Relaxed crystal structures

Rb2MnCl2F4 (I4/mmm), relaxed in r2SCAN+U:
{"group": "I4/mmm", "cell": {"a": 6.642, "c": 8.155}, "sites": [["Rb", "4d", 0, 0.5, 0.25], ["Mn", "2a", 0, 0, 0], ["Cl", "4e", 0, 0, 0.2809], ["F", "8h", 0.1931, 0.1931, 0]]}

Rb2MnClF4 (P4/mmm), relaxed in r2SCAN+U:
{"group": "P4/mmm", "cell": {"a": 6.35, "c": 4.888}, "sites": [["Rb", "2e", 0, 0.5, 0.5], ["Mn", "1a", 0, 0, 0], ["Cl", "1b", 0, 0, 0.5], ["F", "4j", 0.2071, 0.2071, 0]]}

MnClF2 (P4/mbm), relaxed in r2SCAN+U:
{"group": "P4/mbm", "cell": {"a": 5.373, "c": 4.78}, "sites": [["Mn", "2a", 0, 0, 0], ["Cl", "2b", 0, 0, 0.5], ["F", "4g", 0.22, 0.72, 0]]}

RbMnClF3 (P-62m), relaxed in r2SCAN+U:
{"group": "P-62m", "cell": {"a": 9.191, "c": 5.02}, "sites": [["Rb", "3g", 0.584, 0, 0.5], ["Mn", "3f", 0.2345, 0, 0], ["Cl", "3g", 0.2301, 0, 0.5], ["F", "3f", 0.8272, 0, 0], ["F", "6j", 0.4517, 0.1628, 0]]}

Rb2MnClF4 (P4/mmm), relaxed in HSE06:
{"group": "P4/mmm", "cell": {"a": 6.421, "c": 4.952}, "sites": [["Rb", "2e", 0, 0.5, 0.5], ["Mn", "1a", 0, 0, 0], ["Cl", "1b", 0, 0, 0.5], ["F", "4j", 0.2034, 0.2034, 0]]}

RbMnClF4 (P4/mmm), relaxed in r2SCAN+U:
{"group": "P4/mmm", "cell": {"a": 5.365, "c": 4.635}, "sites": [["Rb", "1d", 0.5, 0.5, 0.5], ["Mn", "1a", 0, 0, 0], ["Cl", "1b", 0, 0, 0.5], ["F", "4j", 0.235, 0.235, 0]]}
